Relaxed point defects in Fe2Co5Be (Pbam)

Each is one defect in a periodic cell, named by the atoms that it adds and removes. Nearby atoms may have rearranged, and its site needn't be the most stable one. Unless it was free, the lattice is the bulk crystal's, which may come from another functional.

One Fe vacancy (Be12Co60Fe23, net moment 170.1 μB), relaxed in r2SCAN:
95
Lattice="-9.5284 0 0 4.7642 9.4121 0 0 0 -11.4989" pbc="T T T"
Co -0.394 2.272 -9.683
Co -9.074 0.039 -9.599
Co -4.318 0.044 -9.604
Be -6.702 0.065 -9.577
Be -1.931 0.079 -9.587
Co -7.486 2.311 -9.605
Co -5.108 2.324 -9.601
Co -2.713 2.322 -9.567
Be -0.44 4.738 -9.588
Be -5.202 4.769 -9.59
Co -2.825 4.752 -9.591
Co 1.955 4.759 -9.585
Co -4.489 7.033 -9.596
Co 0.281 7.014 -9.58
Co -2.082 7.057 -9.594
Co 2.683 7.062 -9.584
Fe -3.505 1.138 -7.666
Fe -8.274 1.15 -7.675
Co -5.92 1.174 -7.671
Co -1.153 1.173 -7.673
Co -4.26 3.515 -7.67
Co 0.505 3.496 -7.701
Fe -6.625 3.558 -7.678
Fe -1.849 3.562 -7.671
Fe 1.091 5.834 -7.669
Co -6.018 5.88 -7.671
Fe -3.67 5.85 -7.677
Co -1.258 5.879 -7.677
Co -2.912 8.225 -7.664
Co 1.849 8.221 -7.662
Fe -5.316 8.273 -7.669
Fe -0.552 8.268 -7.672
Co -9.101 0.047 -5.75
Co -4.344 0.041 -5.75
Be -6.717 0.061 -5.75
Be -1.951 0.063 -5.75
Co -7.462 2.31 -5.75
Co -5.099 2.339 -5.75
Co -2.696 2.312 -5.75
Co -0.33 2.34 -5.75
Co -2.83 4.748 -5.75
Co 1.933 4.737 -5.75
Be -5.215 4.77 -5.75
Be -0.449 4.759 -5.75
Co -4.473 7.018 -5.75
Co -2.072 7.037 -5.75
Co 0.289 7.011 -5.75
Co 2.691 7.036 -5.75
Fe -3.505 1.138 -3.834
Fe -8.274 1.15 -3.824
Co -5.92 1.174 -3.828
Co -1.153 1.173 -3.826
Co -4.26 3.515 -3.829
Co 0.505 3.496 -3.798
Fe -6.625 3.558 -3.821
Fe -1.849 3.562 -3.828
Fe 1.091 5.834 -3.83
Co -6.018 5.88 -3.828
Fe -3.67 5.85 -3.822
Co -1.258 5.879 -3.822
Co -2.912 8.225 -3.836
Co 1.849 8.221 -3.837
Fe -5.316 8.273 -3.83
Fe -0.552 8.268 -3.828
Co -9.074 0.039 -1.9
Co -4.318 0.044 -1.895
Be -6.702 0.065 -1.922
Be -1.931 0.079 -1.912
Co -7.486 2.311 -1.894
Co -5.108 2.324 -1.899
Co -2.713 2.322 -1.932
Be -0.44 4.738 -1.911
Be -5.202 4.769 -1.909
Co -2.825 4.752 -1.908
Co 1.955 4.759 -1.914
Co -4.489 7.033 -1.903
Co 0.281 7.014 -1.919
Co -2.082 7.057 -1.906
Co 2.683 7.062 -1.915
Co -0.394 2.272 -1.817
Fe -3.352 1.122 0
Co -8.392 1.202 0
Co -5.948 1.17 0
Co -4.231 3.508 0
Fe -1.814 3.515 0
Fe -6.597 3.58 0
Co 0.532 3.553 0
Fe 1.091 5.848 0
Co -6.017 5.914 0
Fe -3.667 5.86 0
Co -1.256 5.868 0
Co 1.823 8.184 0
Co -2.934 8.257 0
Fe -0.571 8.269 0
Fe 4.167 8.384 0

One Co vacancy (Be12Co59Fe24, net moment 171.1 μB), relaxed in r2SCAN:
95
Lattice="-9.5284 0 0 4.7642 9.4121 0 0 0 -11.4989" pbc="T T T"
Co -7.521 2.431 -9.659
Co -5.071 2.396 -9.594
Co -2.697 2.386 -9.593
Co -0.305 2.39 -9.564
Be -4.31 4.645 -9.589
Be 0.466 4.637 -9.584
Co -6.7 4.666 -9.578
Co -1.911 4.67 -9.603
Co -4.444 7.075 -9.59
Co -2.081 7.112 -9.581
Co 0.324 7.064 -9.584
Co 2.681 7.093 -9.596
Be -2.805 9.374 -9.587
Co -0.415 9.367 -9.586
Be 1.96 9.356 -9.59
Co 4.341 9.374 -9.588
Fe 0.551 1.146 -7.664
Co -6.622 1.215 -7.702
Fe -4.22 1.152 -7.675
Co -1.857 1.194 -7.666
Co -3.517 3.539 -7.671
Co 1.246 3.537 -7.667
Fe -5.867 3.563 -7.67
Fe -1.104 3.575 -7.664
Co -5.274 5.899 -7.665
Fe -2.914 5.855 -7.673
Co -0.514 5.904 -7.661
Fe 1.849 5.854 -7.666
Co -3.618 8.244 -7.673
Co 1.148 8.244 -7.671
Fe -1.27 8.288 -7.668
Fe 3.496 8.272 -7.676
Co -7.456 2.372 -5.75
Co -5.059 2.401 -5.75
Co -2.697 2.374 -5.75
Co -0.296 2.4 -5.75
Be -4.317 4.649 -5.75
Co -6.7 4.665 -5.75
Co -1.943 4.672 -5.75
Be 0.449 4.651 -5.75
Co -4.434 7.082 -5.75
Co -2.073 7.112 -5.75
Co 0.328 7.09 -5.75
Co 2.693 7.106 -5.75
Be -2.809 9.364 -5.75
Co -0.43 9.386 -5.75
Be 1.95 9.354 -5.75
Co 4.336 9.373 -5.75
Fe 0.551 1.146 -3.835
Co -6.622 1.215 -3.797
Fe -4.22 1.152 -3.824
Co -1.857 1.194 -3.833
Co -3.517 3.539 -3.828
Co 1.246 3.537 -3.832
Fe -5.867 3.563 -3.829
Fe -1.104 3.575 -3.835
Co -5.274 5.899 -3.834
Fe -2.914 5.855 -3.826
Co -0.514 5.904 -3.838
Fe 1.849 5.854 -3.834
Co -3.618 8.244 -3.826
Co 1.148 8.244 -3.828
Fe -1.27 8.288 -3.831
Fe 3.496 8.272 -3.824
Co -5.071 2.396 -1.905
Co -2.697 2.386 -1.906
Co -0.305 2.39 -1.935
Be -4.31 4.645 -1.911
Be 0.466 4.637 -1.915
Co -6.7 4.666 -1.922
Co -1.911 4.67 -1.896
Co -4.444 7.075 -1.91
Co -2.081 7.112 -1.918
Co 0.324 7.064 -1.916
Co 2.681 7.093 -1.903
Be -2.805 9.374 -1.912
Co -0.415 9.367 -1.913
Be 1.96 9.356 -1.909
Co 4.341 9.374 -1.911
Co -7.521 2.431 -1.84
Fe -4.199 1.137 0
Co -6.607 1.19 0
Co -1.829 1.208 0
Fe 0.577 1.193 0
Co -3.497 3.535 0
Fe -5.917 3.554 0
Fe -0.941 3.594 0
Fe 1.811 5.734 0
Co -5.293 5.888 0
Fe -2.93 5.858 0
Co -0.537 5.946 0
Co 1.148 8.21 0
Co -3.62 8.26 0
Fe -1.272 8.281 0
Fe 3.494 8.276 0

One Be vacancy (Be11Co60Fe24, net moment 173.3 μB), relaxed in r2SCAN:
95
Lattice="-9.5284 0 0 4.7642 9.4121 0 0 0 -11.4989" pbc="T T T"
Fe -4.212 1.141 -11.496
Co -1.843 1.207 -11.497
Fe 0.57 1.197 -11.486
Fe -5.947 3.544 -11.494
Co -3.632 8.26 -11.497
Co -7.538 2.438 -9.671
Co 0.514 4.658 -9.666
Co -5.086 2.401 -9.594
Co -2.72 2.394 -9.595
Co -0.352 2.388 -9.569
Be -4.309 4.636 -9.586
Co -6.643 4.692 -9.568
Co -1.947 4.685 -9.603
Co -4.457 7.059 -9.591
Co -2.091 7.111 -9.585
Co 0.316 7.068 -9.591
Co 2.668 7.103 -9.595
Be -2.803 9.379 -9.588
Co -0.434 9.383 -9.589
Be 1.946 9.364 -9.592
Co 4.338 9.364 -9.591
Co -6.622 1.213 -7.689
Fe -4.228 1.153 -7.683
Co -1.865 1.195 -7.671
Fe 0.551 1.15 -7.684
Co -3.523 3.539 -7.665
Co 1.253 3.524 -7.651
Fe -5.874 3.555 -7.669
Fe -1.112 3.581 -7.66
Co -5.28 5.903 -7.657
Fe -2.922 5.858 -7.667
Fe 1.843 5.855 -7.656
Co -3.626 8.244 -7.678
Co 1.14 8.245 -7.677
Fe -1.275 8.287 -7.675
Fe 3.488 8.275 -7.676
Co -0.531 5.913 -7.641
Co -2.698 2.374 -5.751
Co -0.296 2.402 -5.752
Be -2.817 9.361 -5.752
Co -0.437 9.389 -5.753
Be 1.943 9.359 -5.754
Co 4.332 9.381 -5.754
Co -7.457 2.358 -5.741
Co -5.058 2.401 -5.745
Co -6.705 4.665 -5.748
Be -4.326 4.652 -5.747
Co -1.948 4.677 -5.747
Be 0.445 4.657 -5.742
Co -4.441 7.09 -5.75
Co -2.081 7.116 -5.749
Co 0.322 7.098 -5.75
Co 2.687 7.11 -5.749
Fe 0.544 1.149 -3.831
Co -6.628 1.217 -3.794
Fe -4.227 1.157 -3.823
Co -1.864 1.2 -3.832
Co -3.522 3.543 -3.83
Co 1.242 3.539 -3.831
Fe -5.873 3.565 -3.828
Fe -1.108 3.578 -3.837
Co -5.284 5.905 -3.836
Fe -2.925 5.861 -3.83
Co -0.523 5.91 -3.84
Fe 1.841 5.858 -3.837
Co -3.624 8.25 -3.827
Fe -1.275 8.294 -3.833
Co 1.145 8.255 -3.835
Fe 3.492 8.281 -3.827
Co -5.08 2.4 -1.907
Co -2.707 2.39 -1.905
Co -0.315 2.393 -1.933
Be -4.326 4.646 -1.917
Be 0.452 4.643 -1.927
Co -6.709 4.668 -1.926
Co -1.928 4.676 -1.908
Co -4.452 7.08 -1.912
Co -2.095 7.12 -1.928
Co 0.32 7.076 -1.926
Co 2.676 7.1 -1.912
Be -2.814 9.375 -1.911
Co -0.422 9.37 -1.913
Be 1.953 9.361 -1.91
Co 4.335 9.38 -1.908
Co -7.533 2.429 -1.835
Co -0.574 5.964 -0.056
Co -6.609 1.187 -0.012
Co -3.521 3.539 -0.007
Fe -0.97 3.603 -0.007
Fe 1.799 5.756 -0.025
Co -5.309 5.889 -0.01
Fe -2.945 5.859 -0.012
Co 1.138 8.219 0
Fe -1.28 8.281 0
Fe 3.485 8.277 -0.003
